Relaxed crystal structures

USi (Pnma), no spin, relaxed in r2SCAN:
{"group": "Pnma", "cell": {"a": 6.711, "b": 3.763, "c": 5.88}, "sites": [["U", "4c", 0.1123, 0.25, 0.0724], ["Si", "4c", 0.059, 0.25, 0.6003]]}

U3Si2 (P4/mbm), no spin, relaxed in r2SCAN:
{"group": "P4/mbm", "cell": {"a": 7.142, "c": 3.849}, "sites": [["U", "2a", 0, 0, 0], ["U", "4h", 0.1866, 0.6866, 0.5], ["Si", "4g", 0.385, 0.885, 0]]}

USi (Cmcm), relaxed in r2SCAN:
{"group": "Cmcm", "cell": {"a": 4.697, "b": 9.312, "c": 3.666}, "sites": [["U", "4c", 0, 0.0955, 0.25], ["Si", "4c", 0, 0.4086, 0.25]]}

USi (Cmcm), no spin, relaxed in r2SCAN:
{"group": "Cmcm", "cell": {"a": 3.52, "b": 10.544, "c": 4}, "sites": [["U", "4c", 0, 0.1657, 0.25], ["Si", "4c", 0, 0.4381, 0.25]]}

USi (Pnma), relaxed in r2SCAN:
{"group": "Pnma", "cell": {"a": 6.729, "b": 3.787, "c": 5.904}, "sites": [["U", "4c", 0.1143, 0.25, 0.0742], ["Si", "4c", 0.0591, 0.25, 0.6002]]}

U5Ge4 (P63/mcm), relaxed in r2SCAN:
{"group": "P6_3/mcm", "cell": {"a": 8.957, "c": 5.994}, "sites": [["U", "4d", "1/3", "2/3", 0], ["U", "6g", 0.2781, 0, 0.25], ["Ge", "6g", 0.6207, 0, 0.25], ["Ge", "2b", 0, 0, 0]]}

U2SiB (Pmn21), relaxed in r2SCAN:
{"group": "Pmn2_1", "cell": {"a": 3.46, "b": 6.788, "c": 5.649}, "sites": [["U", "2a", 0, 0.8699, 0.083], ["U", "2a", 0, 0.3873, 0.4434], ["Si", "2a", 0, 0.7934, 0.5856], ["B", "2a", 0, 0.3055, 0.9166]]}

U2BeSi (Pmn21), relaxed in r2SCAN:
{"group": "Pmn2_1", "cell": {"a": 3.768, "b": 6.559, "c": 5.797}, "sites": [["U", "2a", 0, 0.8564, 0.078], ["U", "2a", 0, 0.3761, 0.4257], ["Si", "2a", 0, 0.8054, 0.5889], ["Be", "2a", 0, 0.2906, 0.9102]]}

U4BeSi3 (Pm), relaxed in r2SCAN:
{"group": "Pm", "cell": {"a": 6.628, "b": 3.779, "c": 5.853, "beta": 90.99}, "sites": [["U", "1a", 0.11, 0, 0.076], ["U", "1a", 0.6129, 0, 0.4456], ["U", "1b", 0.3844, 0.5, 0.5926], ["U", "1b", 0.8754, 0.5, 0.9242], ["Si", "1a", 0.0574, 0, 0.6042], ["Si", "1b", 0.9413, 0.5, 0.4013], ["Si", "1b", 0.4485, 0.5, 0.1029], ["Be", "1a", 0.5436, 0, 0.9259]]}

USi (Pnma), relaxed in r2SCAN:
{"group": "Pnma", "cell": {"a": 3.917, "b": 3.921, "c": 9.612}, "sites": [["U", "4c", 0.9326, 0.25, 0.5851], ["Si", "4c", 0.0621, 0.25, 0.1726]]}

U4FeSi3 (Cm), relaxed in r2SCAN:
{"group": "Cm", "cell": {"a": 7.811, "b": 7.982, "c": 9.282, "beta": 91.74}, "sites": [["U", "2a", 0, 0, 0], ["U", "2a", 0.2268, 0, 0.6829], ["U", "2a", 0.4865, 0, 0.0111], ["U", "2a", 0.7342, 0, 0.6819], ["U", "4b", 0.2158, 0.2502, 0.5015], ["U", "4b", 0.452, 0.2635, 0.1828], ["Fe", "2a", 0.4646, 0, 0.4425], ["Fe", "2a", 0.9625, 0, 0.4217], ["Si", "2a", 0.2197, 0, 0.2721], ["Si", "2a", 0.6961, 0, 0.2755], ["Si", "4b", 0.2382, 0.2551, 0.9255], ["Si", "4b", 0.4823, 0.2478, 0.752]]}

U4BeSi3 (Pmm2), relaxed in r2SCAN:
{"group": "Pmm2", "cell": {"a": 3.814, "b": 4.073, "c": 9.248}, "sites": [["U", "1a", 0, 0, 0], ["U", "1b", 0, 0.5, 0.1795], ["U", "1c", 0.5, 0, 0.6768], ["U", "1d", 0.5, 0.5, 0.4984], ["Be", "1a", 0, 0, 0.4152], ["Si", "1b", 0, 0.5, 0.7487], ["Si", "1c", 0.5, 0, 0.2695], ["Si", "1d", 0.5, 0.5, 0.9233]]}

U4BeSi3 (Cmc21), relaxed in r2SCAN:
{"group": "Cmc2_1", "cell": {"a": 7.49, "b": 7.555, "c": 10.251}, "sites": [["U", "4a", 0, 0.1829, 0], ["U", "4a", 0, 0.3101, 0.4945], ["U", "8b", 0.2507, 0.1872, 0.6419], ["Be", "4a", 0, 0.4348, 0.7543], ["Si", "4a", 0, 0.0575, 0.2558], ["Si", "8b", 0.2382, 0.4395, 0.878]]}

U4BeSi3 (Pmmn), relaxed in r2SCAN:
{"group": "Pmmn", "origin": 1, "cell": {"a": 7.618, "b": 4.055, "c": 9.208}, "sites": [["U", "2a", 0, 0, 0.4106], ["U", "2b", 0, 0.5, 0.5847], ["U", "4f", 0.2554, 0, 0.0879], ["Be", "2a", 0, 0, 0.8261], ["Si", "2b", 0, 0.5, 0.1615], ["Si", "4f", 0.2436, 0, 0.6725]]}
